Relaxed crystal structures

MnSbSe2I (C2/m), relaxed in PBE:
{"group": "C2/m", "cell": {"a": 13.482, "b": 4.061, "c": 10.146, "beta": 92.12}, "sites": [["Mn", "2a", 0, 0, 0], ["Mn", "2c", 0, 0, 0.5], ["Sb", "4i", 0.2952, 0, 0.1828], ["Se", "4i", 0.0703, 0, 0.7599], ["Se", "4i", 0.3639, 0, 0.9432], ["I", "4i", 0.3663, 0, 0.5715]]}

MnSb2Te4 (R-3m), relaxed in PBE:
{"group": "R-3m", "cell": {"a": 4.272, "c": 42.095}, "sites": [["Mn", "3a", 0, 0, 0], ["Sb", "6c", 0, 0, 0.4194], ["Te", "6c", 0, 0, 0.2969], ["Te", "6c", 0, 0, 0.1265]]}

Gd2Mn2I (P63/mmc), relaxed in PBE:
{"group": "P6_3/mmc", "cell": {"a": 3.966, "c": 17.757}, "sites": [["Gd", "4f", "1/3", "2/3", 0.1424], ["Mn", "2b", 0, 0, 0.25], ["Mn", "2d", "1/3", "2/3", 0.75], ["I", "2a", 0, 0, 0]]}

GdMnBr (P-3m1), relaxed in PBE:
{"group": "P-3m1", "cell": {"a": 3.862, "c": 12.37}, "sites": [["Gd", "2c", 0, 0, 0.1727], ["Mn", "2d", "1/3", "2/3", -0.0063], ["Br", "2d", "1/3", "2/3", 0.3302]]}

GdMnCl (P63/mmc), relaxed in PBE:
{"group": "P6_3/mmc", "cell": {"a": 3.815, "c": 23.509}, "sites": [["Gd", "4e", 0, 0, 0.1592], ["Mn", "2c", "1/3", "2/3", 0.25], ["Mn", "2d", "1/3", "2/3", 0.75], ["Cl", "4f", "1/3", "2/3", 0.084]]}

GdMnSi (P4/nmm), relaxed in PBE:
{"group": "P4/nmm", "origin": 2, "cell": {"a": 3.939, "c": 7.223}, "sites": [["Gd", "2c", 0.25, 0.25, 0.6666], ["Mn", "2a", 0.75, 0.25, 0], ["Si", "2c", 0.25, 0.25, 0.1978]]}

Gd2MnCl (P63/mmc), relaxed in PBE:
{"group": "P6_3/mmc", "cell": {"a": 3.767, "c": 35.712}, "sites": [["Gd", "4f", "2/3", "1/3", 0.1895], ["Gd", "4e", 0, 0, 0.1045], ["Mn", "2b", 0, 0, 0.25], ["Mn", "2c", "1/3", "2/3", 0.25], ["Cl", "4f", "1/3", "2/3", 0.0551]]}

Gd3MnCl (P3m1), relaxed in PBE:
{"group": "P3m1", "cell": {"a": 3.759, "c": 23.287}, "sites": [["Cl", "1b", "1/3", "2/3", 0.0832], ["Gd", "1a", 0, 0, 0.16], ["Mn", "1b", "1/3", "2/3", 0.2578], ["Mn", "1c", "2/3", "1/3", 0.2478], ["Gd", "1a", 0, 0, 0.3427], ["Gd", "1b", "1/3", "2/3", 0.4724], ["Gd", "1a", 0, 0, 0.5935], ["Gd", "1b", "1/3", "2/3", 0.7174], ["Gd", "1a", 0, 0, 0.8389], ["Cl", "1c", "2/3", "1/3", 0.9145]]}

Gd2MnCl (P3m1), relaxed in PBE:
{"group": "P3m1", "cell": {"a": 3.789, "c": 17.575}, "sites": [["Cl", "1b", "1/3", "2/3", 0.1119], ["Gd", "1a", 0, 0, 0.2129], ["Mn", "1b", "1/3", "2/3", 0.3429], ["Mn", "1c", "2/3", "1/3", 0.3286], ["Gd", "1a", 0, 0, 0.4541], ["Gd", "1b", "1/3", "2/3", 0.6284], ["Gd", "1a", 0, 0, 0.7894], ["Cl", "1c", "2/3", "1/3", 0.8889]]}

Gd4MnFeCl2 (P3m1), relaxed in PBE:
{"group": "P3m1", "cell": {"a": 3.792, "c": 17.518}, "sites": [["Cl", "1b", "1/3", "2/3", 0.1119], ["Gd", "1a", 0, 0, 0.213], ["Fe", "1b", "1/3", "2/3", 0.3414], ["Mn", "1c", "2/3", "1/3", 0.326], ["Gd", "1a", 0, 0, 0.449], ["Gd", "1b", "1/3", "2/3", 0.625], ["Gd", "1a", 0, 0, 0.7864], ["Cl", "1c", "2/3", "1/3", 0.8864]]}

Gd2Mn2Cl (R-3m), relaxed in PBE:
{"group": "R-3m", "cell": {"a": 3.792, "c": 57.908}, "sites": [["Gd", "6c", 0, 0, 0.3627], ["Gd", "6c", 0, 0, 0.4352], ["Mn", "6c", 0, 0, 0.0627], ["Mn", "6c", 0, 0, 0.7333], ["Cl", "6c", 0, 0, 0.1325]]}

Gd3MnI3 (P21/m), relaxed in PBE:
{"group": "P2_1/m", "cell": {"a": 9.108, "b": 4.148, "c": 12.565, "beta": 93.88}, "sites": [["Mn", "2e", 0.0295, 0.25, 0.0655], ["Gd", "2e", 0.1608, 0.25, 0.8604], ["Gd", "2e", 0.7449, 0.25, 0.9011], ["Gd", "2e", 0.0869, 0.25, 0.3121], ["I", "2e", 0.5611, 0.25, 0.1326], ["I", "2e", 0.6588, 0.25, 0.6445], ["I", "2e", 0.146, 0.25, 0.6025]]}

Gd3Mn3Cl (P-6m2), relaxed in PBE:
{"group": "P-6m2", "cell": {"a": 3.789, "c": 27.031}, "sites": [["Gd", "2i", "2/3", "1/3", 0.0767], ["Gd", "2h", "1/3", "2/3", 0.1998], ["Gd", "2h", "1/3", "2/3", 0.3554], ["Mn", "1a", 0, 0, 0], ["Mn", "1c", "1/3", "2/3", 0], ["Mn", "2g", 0, 0, 0.2713], ["Mn", "2i", "2/3", "1/3", 0.2799], ["Cl", "2g", 0, 0, 0.4209]]}
